Relaxed structures from a DFT study of AlMe3 adsorbed on AlN(0001), with OH on three in four of the top Al atoms and H2O on the rest

They can include metastable forms and reference structures, such as a clean host or a free molecule. Learned potentials proposed many of the starting structures, and made any amorphous part.

A slab (Al49C3H33N48O12), relaxed in r2SCAN+rVV10 with the first 57 atoms held:
145
Lattice="10.7517 0 0 -5.3759 9.3113 0 0 0 32" pbc="T T F"
H 1.787 0.009 5.001
H -0.886 1.552 5
H 1.787 3.095 5.001
H 7.163 3.113 5
H 4.49 4.656 5.001
H 1.786 6.216 5.001
H 7.163 6.199 5.001
H -0.886 7.76 5.001
H 1.787 9.302 5.001
N 7.169 0.002 6.023
N 4.48 1.552 6.023
N 9.854 1.552 6.022
N 1.793 3.105 6.023
N 7.169 3.102 6.023
N -0.896 4.656 6.023
N 4.478 4.656 6.023
N -3.583 6.209 6.023
N 1.793 6.206 6.023
N -0.898 7.76 6.023
N 4.48 7.759 6.023
N -3.583 9.31 6.023
Al 3.62 0.064 6.588
Al 0.896 1.552 6.617
Al 6.199 1.552 6.587
Al 3.621 3.04 6.587
Al -1.756 3.167 6.588
Al 0.823 4.655 6.587
Al 6.272 4.655 6.618
Al -1.755 6.144 6.587
Al 3.62 6.271 6.587
Al 0.896 7.76 6.617
Al 6.199 7.759 6.587
Al 3.621 9.248 6.588
N 3.584 0 8.482
N 8.96 0 8.482
N 0.896 1.552 8.482
N 6.272 1.552 8.482
N -1.792 3.104 8.482
N 3.584 3.104 8.482
N 0.896 4.656 8.482
N 6.272 4.656 8.482
N -1.792 6.207 8.482
N 3.584 6.207 8.482
N -4.48 7.759 8.482
N 0.896 7.759 8.482
Al 1.792 0 9.071
Al 7.168 0 9.071
Al -0.896 1.552 9.071
Al 4.48 1.552 9.071
Al 1.792 3.104 9.071
Al 7.168 3.104 9.071
Al -0.896 4.656 9.071
Al 4.48 4.656 9.071
Al -3.584 6.207 9.071
Al 1.792 6.207 9.071
Al -0.896 7.759 9.071
Al 4.48 7.759 9.071
N 1.785 0.007 10.941
N 9.848 1.556 10.941
N 7.172 6.197 10.944
N 4.478 7.748 10.948
N 4.481 1.558 10.956
N 1.798 3.105 10.96
N 7.164 3.112 10.955
N -0.884 4.652 10.955
N 4.481 4.655 10.962
N 1.791 6.208 10.964
N -0.895 7.761 10.952
N 1.789 9.307 10.951
Al 3.578 0.009 11.544
Al 6.275 7.751 11.539
Al 3.591 9.306 11.549
Al 0.882 1.56 11.552
Al 6.275 1.556 11.564
Al -1.794 3.11 11.574
Al 3.589 3.106 11.597
Al 0.901 4.652 11.596
Al 6.269 4.66 11.59
Al -1.788 6.197 11.559
Al 3.584 6.201 11.588
Al 0.894 7.758 11.566
N 3.557 0.007 13.422
N 0.86 1.549 13.413
N 6.285 1.544 13.446
N -1.775 6.203 13.433
N -4.463 7.752 13.402
N 3.591 9.29 13.418
N -1.798 3.116 13.452
N 3.6 3.098 13.498
N 0.916 4.645 13.494
N 6.27 4.674 13.473
N 3.581 6.201 13.485
N 0.879 7.77 13.456
Al 1.761 0.003 13.957
Al 4.511 7.749 14.045
Al -0.918 7.763 13.979
Al 1.81 9.309 13.99
Al 4.491 1.524 14.078
Al 9.823 1.548 14.055
Al 1.785 3.063 14.08
Al 7.171 3.108 14.07
Al -0.887 4.653 14.101
Al 4.483 4.664 14.116
Al -3.561 6.223 14.061
Al 1.787 6.211 14.091
O 1.564 0.095 15.788
O 4.541 1.109 15.79
O 9.537 1.397 15.782
O 1.678 2.638 15.77
O 6.839 3.057 15.789
O -0.846 4.694 15.839
O -3.266 6.39 15.8
O 1.882 6.463 15.83
O 4.852 7.808 15.753
O -1.092 7.892 15.81
O 2.024 9.095 15.82
O 4.654 4.588 15.91
H 1.545 1.098 16.014
H 5.496 4.056 16.026
H -4.661 8.936 16.046
H -1.067 8.892 16.041
H 8.231 0.262 16.108
H -1.949 7.447 16.076
H 2.022 8.111 16.061
H 5.207 1.556 16.327
H -0.959 2.151 16.325
H -1.59 5.137 16.263
H 6.703 6.577 16.332
H 1.205 6.051 16.38
H 2.066 3.137 16.501
H 7.469 3.234 16.489
H 4.373 7.37 16.469
Al 4.209 4.83 17.767
H 1.543 4.311 17.933
H 3.379 7.392 18.1
H 2.498 2.876 18.344
C 2.505 3.973 18.333
H 6.734 4.39 18.335
H 5.868 2.851 18.363
C 4.192 6.723 18.404
H 5.127 7.292 18.37
C 5.774 3.92 18.587
H 2.473 4.253 19.395
H 4.013 6.553 19.475
H 5.691 3.99 19.678

A slab (Al49C3H33N48O12), relaxed in r2SCAN+rVV10 with the first 57 atoms held:
145
Lattice="10.7517 0 0 -5.3759 9.3113 0 0 0 32" pbc="T T F"
H 1.787 0.009 5.001
H -0.886 1.552 5
H 1.787 3.095 5.001
H 7.163 3.113 5
H 4.49 4.656 5.001
H 1.786 6.216 5.001
H 7.163 6.199 5.001
H -0.886 7.76 5.001
H 1.787 9.302 5.001
N 7.169 0.002 6.023
N 4.48 1.552 6.023
N 9.854 1.552 6.022
N 1.793 3.105 6.023
N 7.169 3.102 6.023
N -0.896 4.656 6.023
N 4.478 4.656 6.023
N -3.583 6.209 6.023
N 1.793 6.206 6.023
N -0.898 7.76 6.023
N 4.48 7.759 6.023
N -3.583 9.31 6.023
Al 3.62 0.064 6.588
Al 0.896 1.552 6.617
Al 6.199 1.552 6.587
Al 3.621 3.04 6.587
Al -1.756 3.167 6.588
Al 0.823 4.655 6.587
Al 6.272 4.655 6.618
Al -1.755 6.144 6.587
Al 3.62 6.271 6.587
Al 0.896 7.76 6.617
Al 6.199 7.759 6.587
Al 3.621 9.248 6.588
N 3.584 0 8.482
N 8.96 0 8.482
N 0.896 1.552 8.482
N 6.272 1.552 8.482
N -1.792 3.104 8.482
N 3.584 3.104 8.482
N 0.896 4.656 8.482
N 6.272 4.656 8.482
N -1.792 6.207 8.482
N 3.584 6.207 8.482
N -4.48 7.759 8.482
N 0.896 7.759 8.482
Al 1.792 0 9.071
Al 7.168 0 9.071
Al -0.896 1.552 9.071
Al 4.48 1.552 9.071
Al 1.792 3.104 9.071
Al 7.168 3.104 9.071
Al -0.896 4.656 9.071
Al 4.48 4.656 9.071
Al -3.584 6.207 9.071
Al 1.792 6.207 9.071
Al -0.896 7.759 9.071
Al 4.48 7.759 9.071
N 9.852 1.552 10.938
N -0.88 4.653 10.947
N 4.475 4.654 10.949
N 7.17 6.197 10.947
N 4.487 7.757 10.944
N 1.796 0.006 10.958
N 4.483 1.553 10.964
N 1.796 3.103 10.957
N 7.161 3.104 10.951
N 1.784 6.213 10.957
N -0.901 7.77 10.958
N 1.787 9.305 10.959
Al -1.78 6.198 11.55
Al -4.473 7.755 11.546
Al 3.586 0.013 11.592
Al 0.884 1.559 11.561
Al 6.272 1.551 11.578
Al -1.791 3.109 11.553
Al 3.586 3.104 11.588
Al 0.906 4.653 11.592
Al 6.261 4.651 11.562
Al 3.581 6.211 11.562
Al 0.884 7.757 11.582
Al 3.591 9.307 11.551
N 0.858 1.549 13.424
N -1.798 3.114 13.416
N 6.254 4.657 13.439
N -1.779 6.185 13.414
N 3.581 6.223 13.43
N -4.453 7.742 13.427
N 3.593 9.294 13.422
N 3.571 0.03 13.51
N 6.286 1.542 13.475
N 3.596 3.104 13.476
N 0.926 4.649 13.489
N 0.861 7.764 13.473
Al 1.755 0.009 14.002
Al 7.184 3.122 14.039
Al -3.568 6.185 13.968
Al 4.494 7.752 14.046
Al 1.81 9.293 14
Al 4.49 1.571 14.121
Al 9.815 1.558 14.051
Al 1.793 3.065 14.09
Al -0.882 4.633 14.079
Al 4.463 4.682 14.074
Al 1.8 6.221 14.074
Al -0.935 7.74 14.073
O 1.434 0.005 15.808
O 9.501 1.47 15.775
O 1.769 2.592 15.771
O 6.987 3.29 15.784
O -0.956 4.441 15.806
O 4.339 4.948 15.801
O -3.385 6.126 15.808
O 1.857 6.49 15.82
O -1.258 7.504 15.778
O 4.689 7.859 15.798
O 1.976 9.044 15.82
O 4.776 1.662 15.905
H 5.636 2.155 15.976
H -2.492 6.615 16.008
H 1.98 8.027 16.018
H -4.803 8.8 16.024
H 1.406 0.966 16.096
H 7.414 5.193 16.117
H 8.179 0.155 16.155
H -0.979 2.27 16.247
H 4.769 6.989 16.217
H -0.396 5.008 16.345
H 2.577 6.005 16.251
H 7.639 2.87 16.356
H 4.751 4.338 16.419
H 2.293 2.988 16.476
H -1.138 8.154 16.483
Al 4.474 1.509 17.817
H 7.104 1.371 18.039
H 3.203 3.894 17.994
H -2.457 8.638 17.984
H -0.772 8.204 18.348
C 3.17 2.888 18.432
C -1.508 9.017 18.374
C 6.287 1.935 18.505
H 2.12 2.576 18.452
H 6.549 2.998 18.454
H -1.687 9.182 19.446
H 3.441 3.043 19.484
H 6.318 1.673 19.569

A slab (Al49C3H33N48O12), relaxed in r2SCAN+rVV10 with the first 57 atoms held:
145
Lattice="10.7517 0 0 -5.3759 9.3113 0 0 0 32" pbc="T T F"
H 1.787 0.009 5.001
H -0.886 1.552 5
H 1.787 3.095 5.001
H 7.163 3.113 5
H 4.49 4.656 5.001
H 1.786 6.216 5.001
H 7.163 6.199 5.001
H -0.886 7.76 5.001
H 1.787 9.302 5.001
N 7.169 0.002 6.023
N 4.48 1.552 6.023
N 9.854 1.552 6.022
N 1.793 3.105 6.023
N 7.169 3.102 6.023
N -0.896 4.656 6.023
N 4.478 4.656 6.023
N -3.583 6.209 6.023
N 1.793 6.206 6.023
N -0.898 7.76 6.023
N 4.48 7.759 6.023
N -3.583 9.31 6.023
Al 3.62 0.064 6.588
Al 0.896 1.552 6.617
Al 6.199 1.552 6.587
Al 3.621 3.04 6.587
Al -1.756 3.167 6.588
Al 0.823 4.655 6.587
Al 6.272 4.655 6.618
Al -1.755 6.144 6.587
Al 3.62 6.271 6.587
Al 0.896 7.76 6.617
Al 6.199 7.759 6.587
Al 3.621 9.248 6.588
N 3.584 0 8.482
N 8.96 0 8.482
N 0.896 1.552 8.482
N 6.272 1.552 8.482
N -1.792 3.104 8.482
N 3.584 3.104 8.482
N 0.896 4.656 8.482
N 6.272 4.656 8.482
N -1.792 6.207 8.482
N 3.584 6.207 8.482
N -4.48 7.759 8.482
N 0.896 7.759 8.482
Al 1.792 0 9.071
Al 7.168 0 9.071
Al -0.896 1.552 9.071
Al 4.48 1.552 9.071
Al 1.792 3.104 9.071
Al 7.168 3.104 9.071
Al -0.896 4.656 9.071
Al 4.48 4.656 9.071
Al -3.584 6.207 9.071
Al 1.792 6.207 9.071
Al -0.896 7.759 9.071
Al 4.48 7.759 9.071
N 9.849 1.561 10.945
N 4.49 7.753 10.948
N 1.793 9.301 10.946
N 1.782 0.004 10.952
N 4.48 1.552 10.954
N 1.793 3.104 10.956
N 7.162 3.111 10.952
N -0.888 4.658 10.964
N 4.484 4.655 10.953
N -3.578 6.197 10.951
N 1.789 6.207 10.954
N -0.899 7.763 10.952
Al 6.279 1.549 11.546
Al 3.595 9.307 11.546
Al 3.575 0.003 11.555
Al 0.882 1.56 11.564
Al 3.586 3.109 11.571
Al 8.952 3.112 11.576
Al 0.904 4.655 11.591
Al 6.27 4.659 11.59
Al -1.79 6.209 11.579
Al 3.585 6.207 11.567
Al -4.471 7.745 11.562
Al 0.891 7.754 11.568
N 3.554 0.017 13.442
N 6.282 1.526 13.422
N 0.859 1.557 13.434
N 3.586 6.211 13.438
N -4.449 7.735 13.447
N 0.882 7.762 13.446
N 3.599 9.296 13.413
N 3.597 3.099 13.459
N 8.935 3.124 13.459
N 0.921 4.651 13.491
N 6.267 4.663 13.474
N -1.782 6.218 13.463
Al 1.76 0.008 13.992
Al 4.487 1.546 13.989
Al 4.496 7.747 14.04
Al 1.815 9.293 13.979
Al 9.814 1.556 14.062
Al 1.798 3.071 14.085
Al 7.141 3.092 14.079
Al -0.881 4.654 14.061
Al 4.471 4.668 14.089
Al -3.57 6.194 14.099
Al 1.805 6.228 14.08
Al -0.907 7.776 14.07
O 1.477 0.044 15.813
O 4.662 1.335 15.806
O 9.544 1.427 15.787
O 1.78 2.72 15.802
O 6.766 2.861 15.774
O -1.036 4.672 15.812
O 4.257 4.805 15.82
O 1.859 6.472 15.823
O 4.713 7.932 15.767
O -0.844 8.13 15.782
O 1.999 9.139 15.813
H -2.426 5.578 15.947
O -3.316 6.044 15.886
H 4.65 0.318 16.013
H -4.782 8.863 16.012
H 8.22 0.289 16.089
H 1.45 0.992 16.115
H 5.517 1.786 16.078
H 2.003 8.163 16.066
H 2.583 5.982 16.241
H -1.181 2.25 16.288
H 2.437 3.16 16.351
H 4.882 4.373 16.409
H -0.299 4.977 16.351
H 4.75 7.184 16.375
H 7.117 3.388 16.502
H -1.216 7.648 16.528
Al 7.149 6.122 17.793
H 8.179 3.662 18.101
H 4.495 6.364 18.102
H -2.115 8.267 18.225
H -1.065 6.836 18.264
H 5.272 7.937 18.333
H 6.429 3.593 18.375
C 7.311 4.241 18.441
C 5.42 6.858 18.422
C -2.079 7.2 18.474
H 7.474 4.367 19.52
H 5.478 6.655 19.5
H -2.155 7.162 19.568

A slab (Al49C3H33N48O12), relaxed in r2SCAN+rVV10 with the first 57 atoms held:
145
Lattice="10.7517 0 0 -5.3759 9.3113 0 0 0 32" pbc="T T F"
H 1.787 0.009 5.001
H -0.886 1.552 5
H 1.787 3.095 5.001
H 7.163 3.113 5
H 4.49 4.656 5.001
H 1.786 6.216 5.001
H 7.163 6.199 5.001
H -0.886 7.76 5.001
H 1.787 9.302 5.001
N 7.169 0.002 6.023
N 4.48 1.552 6.023
N 9.854 1.552 6.022
N 1.793 3.105 6.023
N 7.169 3.102 6.023
N -0.896 4.656 6.023
N 4.478 4.656 6.023
N -3.583 6.209 6.023
N 1.793 6.206 6.023
N -0.898 7.76 6.023
N 4.48 7.759 6.023
N -3.583 9.31 6.023
Al 3.62 0.064 6.588
Al 0.896 1.552 6.617
Al 6.199 1.552 6.587
Al 3.621 3.04 6.587
Al -1.756 3.167 6.588
Al 0.823 4.655 6.587
Al 6.272 4.655 6.618
Al -1.755 6.144 6.587
Al 3.62 6.271 6.587
Al 0.896 7.76 6.617
Al 6.199 7.759 6.587
Al 3.621 9.248 6.588
N 3.584 0 8.482
N 8.96 0 8.482
N 0.896 1.552 8.482
N 6.272 1.552 8.482
N -1.792 3.104 8.482
N 3.584 3.104 8.482
N 0.896 4.656 8.482
N 6.272 4.656 8.482
N -1.792 6.207 8.482
N 3.584 6.207 8.482
N -4.48 7.759 8.482
N 0.896 7.759 8.482
Al 1.792 0 9.071
Al 7.168 0 9.071
Al -0.896 1.552 9.071
Al 4.48 1.552 9.071
Al 1.792 3.104 9.071
Al 7.168 3.104 9.071
Al -0.896 4.656 9.071
Al 4.48 4.656 9.071
Al -3.584 6.207 9.071
Al 1.792 6.207 9.071
Al -0.896 7.759 9.071
Al 4.48 7.759 9.071
N -0.898 1.564 10.957
N 4.476 1.555 10.965
N 1.799 3.111 10.966
N 7.165 3.114 10.975
N -0.894 4.655 10.977
N 4.493 4.656 10.975
N -3.576 6.195 10.978
N 1.784 6.212 10.979
N -0.893 7.753 10.986
N 4.481 7.753 10.954
N -3.591 9.306 10.958
N 1.782 9.306 10.973
Al 3.577 0.005 11.535
Al 8.968 0 11.518
Al 0.897 1.558 11.522
Al 3.587 6.205 11.55
Al 6.269 7.743 11.55
Al 6.267 1.563 11.552
Al 3.593 3.109 11.566
Al 8.954 3.112 11.574
Al 0.892 4.653 11.567
Al 6.277 4.659 11.603
Al -1.79 6.193 11.589
Al 0.894 7.757 11.572
N 3.557 0.005 13.429
N 8.969 0.009 13.39
N 0.904 1.558 13.395
N 6.263 1.556 13.444
N 3.575 6.209 13.435
N 6.26 7.743 13.44
N -1.796 3.114 13.487
N 3.596 3.107 13.477
N 0.905 4.649 13.482
N 6.279 4.665 13.532
N -1.769 6.191 13.52
N 0.893 7.768 13.529
Al 1.757 0.002 13.943
Al 7.198 0.033 13.953
Al 4.476 1.542 14.042
Al -0.885 1.551 13.977
Al 1.798 3.081 14.01
Al 1.805 6.202 14.017
Al -0.923 7.78 13.996
Al 4.46 7.771 14.029
Al 7.163 3.099 14.108
Al -0.87 4.63 14.126
Al 4.476 4.676 14.068
Al -3.579 6.226 14.131
O -0.567 1.475 15.702
O 1.492 0.029 15.784
O 7.431 0.208 15.782
O 4.367 1.304 15.806
O 1.774 2.969 15.819
O 4.251 4.935 15.816
O -1.152 7.982 15.836
O 4.219 7.978 15.77
O 7.026 2.698 15.855
O 2.001 6.067 15.853
O -3.493 6.71 15.868
H 0.623 0.569 15.95
H 7.364 1.207 16.038
O -0.539 4.518 15.954
H 2.911 9.06 16.044
H 2.887 5.578 16.054
H -2.005 7.517 16.102
H -4.006 8.412 16.11
H -1.179 8.973 16.057
H 2.61 2.615 16.175
H 5.071 1.739 16.311
H 4.46 7.222 16.319
H 9.577 1.618 16.431
H -1.413 4.644 16.416
H 7.318 3.386 16.491
H 4.756 4.468 16.493
H 7.286 5.978 16.521
H 1.087 7.748 16.628
C 1.52 6.829 16.988
Al 0.568 3.515 17.134
H 0.773 6.248 17.519
H 2.364 7.04 17.643
H 9.057 2.337 18.022
H 2.787 4.71 18.088
C -0.644 2.473 18.313
C 1.897 4.183 18.439
H -0.236 1.475 18.528
H 2.262 3.256 18.909
H -0.686 2.99 19.279
H 1.47 4.765 19.261

A slab (Al49C3H33N48O12), relaxed in r2SCAN+rVV10 with the first 57 atoms held:
145
Lattice="10.7517 0 0 -5.3759 9.3113 0 0 0 32" pbc="T T F"
H 1.787 0.009 5.001
H -0.886 1.552 5
H 1.787 3.095 5.001
H 7.163 3.113 5
H 4.49 4.656 5.001
H 1.786 6.216 5.001
H 7.163 6.199 5.001
H -0.886 7.76 5.001
H 1.787 9.302 5.001
N 7.169 0.002 6.023
N 4.48 1.552 6.023
N 9.854 1.552 6.022
N 1.793 3.105 6.023
N 7.169 3.102 6.023
N -0.896 4.656 6.023
N 4.478 4.656 6.023
N -3.583 6.209 6.023
N 1.793 6.206 6.023
N -0.898 7.76 6.023
N 4.48 7.759 6.023
N -3.583 9.31 6.023
Al 3.62 0.064 6.588
Al 0.896 1.552 6.617
Al 6.199 1.552 6.587
Al 3.621 3.04 6.587
Al -1.756 3.167 6.588
Al 0.823 4.655 6.587
Al 6.272 4.655 6.618
Al -1.755 6.144 6.587
Al 3.62 6.271 6.587
Al 0.896 7.76 6.617
Al 6.199 7.759 6.587
Al 3.621 9.248 6.588
N 3.584 0 8.482
N 8.96 0 8.482
N 0.896 1.552 8.482
N 6.272 1.552 8.482
N -1.792 3.104 8.482
N 3.584 3.104 8.482
N 0.896 4.656 8.482
N 6.272 4.656 8.482
N -1.792 6.207 8.482
N 3.584 6.207 8.482
N -4.48 7.759 8.482
N 0.896 7.759 8.482
Al 1.792 0 9.071
Al 7.168 0 9.071
Al -0.896 1.552 9.071
Al 4.48 1.552 9.071
Al 1.792 3.104 9.071
Al 7.168 3.104 9.071
Al -0.896 4.656 9.071
Al 4.48 4.656 9.071
Al -3.584 6.207 9.071
Al 1.792 6.207 9.071
Al -0.896 7.759 9.071
Al 4.48 7.759 9.071
N -0.898 1.564 10.96
N 4.476 1.555 10.968
N 1.8 3.111 10.969
N 7.165 3.113 10.979
N -0.894 4.654 10.98
N 4.494 4.655 10.978
N -3.576 6.195 10.981
N 1.784 6.212 10.983
N -0.893 7.752 10.991
N 4.48 7.753 10.956
N -3.592 9.306 10.96
N 1.782 9.305 10.975
Al 3.577 0.004 11.532
Al 8.967 0 11.516
Al 0.897 1.558 11.52
Al 6.267 1.562 11.548
Al 3.588 6.205 11.547
Al 6.268 7.743 11.546
Al 3.593 3.109 11.564
Al 8.954 3.112 11.572
Al 0.892 4.652 11.563
Al 6.278 4.658 11.602
Al -1.79 6.192 11.587
Al 0.894 7.758 11.57
N 3.555 0.004 13.429
N 8.968 0.008 13.389
N 0.903 1.558 13.394
N 6.262 1.554 13.442
N 3.576 6.209 13.435
N 6.259 7.744 13.438
N -1.797 3.113 13.488
N 3.597 3.107 13.477
N 0.906 4.648 13.479
N 6.28 4.665 13.534
N -1.768 6.188 13.519
N 0.893 7.768 13.531
Al 1.756 0.001 13.938
Al 7.198 0.033 13.95
Al 4.475 1.54 14.037
Al -0.885 1.55 13.974
Al 1.799 3.081 14.004
Al 1.806 6.201 14.01
Al -0.924 7.778 13.992
Al 4.459 7.771 14.025
Al 7.161 3.095 14.101
Al -0.867 4.629 14.121
Al 4.477 4.677 14.065
Al -3.579 6.229 14.123
O -0.567 1.466 15.699
O 1.491 0.025 15.782
O 7.43 0.22 15.78
O 4.367 1.308 15.804
O 7.022 2.703 15.849
O 1.774 2.97 15.816
O 4.256 4.933 15.815
O 1.997 6.064 15.849
O -1.162 7.978 15.832
O 4.223 7.969 15.768
H 0.622 0.568 15.945
O -0.543 4.514 15.948
O -3.49 6.705 15.861
H 7.364 1.225 16.026
H 2.907 9.076 16.044
H 2.879 5.577 16.054
H -2.024 7.516 16.082
H -4.012 8.408 16.103
H -1.189 8.965 16.053
H 2.608 2.614 16.171
H 5.079 1.737 16.299
H 4.457 7.203 16.304
H 9.588 1.621 16.434
H -1.429 4.626 16.405
H 7.34 3.4 16.469
H 4.774 4.471 16.485
H -3.406 5.954 16.494
H 1.082 7.75 16.608
C 1.516 6.835 16.977
Al 0.564 3.521 17.124
H 0.769 6.257 17.513
H 2.359 7.053 17.631
H 9.062 2.334 18.017
H 2.783 4.719 18.082
C -0.639 2.473 18.306
C 1.891 4.192 18.431
H -0.229 1.476 18.524
H 2.254 3.266 18.903
H -0.683 2.992 19.27
H 1.463 4.776 19.251

A slab (Al48H24N48O12), relaxed in r2SCAN+rVV10 with the first 57 atoms held:
132
Lattice="10.7517 0 0 -5.3759 9.3113 0 0 0 28" pbc="T T F"
H 1.787 0.009 5.001
H -0.886 1.552 5
H 1.787 3.095 5.001
H 7.163 3.113 5
H 4.49 4.656 5.001
H 1.786 6.216 5.001
H 7.163 6.199 5.001
H -0.886 7.76 5.001
H 1.787 9.302 5.001
N 7.169 0.002 6.023
N 4.48 1.552 6.023
N 9.854 1.552 6.022
N 1.793 3.105 6.023
N 7.169 3.102 6.023
N -0.896 4.656 6.023
N 4.478 4.656 6.023
N -3.583 6.209 6.023
N 1.793 6.206 6.023
N -0.898 7.76 6.023
N 4.48 7.759 6.023
N -3.583 9.31 6.023
Al 3.62 0.064 6.588
Al 0.896 1.552 6.617
Al 6.199 1.552 6.587
Al 3.621 3.04 6.587
Al -1.756 3.167 6.588
Al 0.823 4.655 6.587
Al 6.272 4.655 6.618
Al -1.755 6.144 6.587
Al 3.62 6.271 6.587
Al 0.896 7.76 6.617
Al 6.199 7.759 6.587
Al 3.621 9.248 6.588
N 3.584 0 8.482
N 8.96 0 8.482
N 0.896 1.552 8.482
N 6.272 1.552 8.482
N -1.792 3.104 8.482
N 3.584 3.104 8.482
N 0.896 4.656 8.482
N 6.272 4.656 8.482
N -1.792 6.207 8.482
N 3.584 6.207 8.482
N -4.48 7.759 8.482
N 0.896 7.759 8.482
Al 1.792 0 9.071
Al 7.168 0 9.071
Al -0.896 1.552 9.071
Al 4.48 1.552 9.071
Al 1.792 3.104 9.071
Al 7.168 3.104 9.071
Al -0.896 4.656 9.071
Al 4.48 4.656 9.071
Al -3.584 6.207 9.071
Al 1.792 6.207 9.071
Al -0.896 7.759 9.071
Al 4.48 7.759 9.071
N 1.782 0.005 10.947
N 9.85 1.556 10.946
N 7.169 6.2 10.947
N 4.484 1.555 10.955
N 1.8 3.103 10.956
N 7.164 3.108 10.952
N -0.886 4.653 10.954
N 4.484 4.657 10.96
N 1.789 6.207 10.959
N -0.898 7.763 10.95
N 4.477 7.752 10.951
N 1.794 9.307 10.951
Al 3.576 0.01 11.545
Al 6.27 7.749 11.55
Al 0.884 1.562 11.556
Al 6.278 1.553 11.567
Al -1.797 3.111 11.574
Al 3.593 3.106 11.588
Al 0.902 4.648 11.588
Al 6.273 4.656 11.589
Al -1.79 6.198 11.556
Al 3.582 6.203 11.584
Al 0.894 7.759 11.557
Al 3.592 9.309 11.561
N 3.552 0.007 13.428
N 0.868 1.556 13.424
N -1.8 3.121 13.449
N -1.777 6.205 13.431
N -4.475 7.75 13.424
N 0.876 7.767 13.439
N 3.595 9.301 13.441
N 6.29 1.535 13.451
N 3.609 3.095 13.479
N 0.919 4.634 13.483
N 6.284 4.666 13.468
N 3.571 6.206 13.472
Al 1.756 0.002 13.96
Al -0.916 7.761 13.971
Al 1.809 9.295 14.004
Al 4.496 1.529 14.067
Al 9.827 1.564 14.058
Al 1.807 3.067 14.074
Al 7.167 3.108 14.09
Al -0.883 4.654 14.088
Al 4.494 4.666 14.108
Al -3.561 6.213 14.063
Al 1.782 6.203 14.068
Al 4.494 7.747 14.066
O 1.568 0.122 15.809
O 4.552 1.144 15.791
O 9.64 1.485 15.799
O 1.792 2.676 15.799
O 6.978 3.076 15.831
O -0.768 4.739 15.826
O 4.544 4.762 15.848
O -3.252 6.417 15.797
O 1.716 6.445 15.822
O 4.644 7.79 15.82
O -1.089 7.899 15.807
O 1.962 8.935 15.818
H 1.601 1.129 16.025
H 1.827 7.888 15.983
H -1.064 8.892 16.041
H -1.948 7.447 16.069
H -4.655 9.027 16.113
H 5.28 4.27 16.239
H 0.96 6.007 16.245
H 4.429 6.942 16.236
H 2.843 9.185 16.164
H 5.265 1.584 16.273
H -0.748 2.244 16.273
H 7.694 2.646 16.31
H -1.58 5.016 16.266
H 2.443 3.11 16.361
H 6.726 6.499 16.362
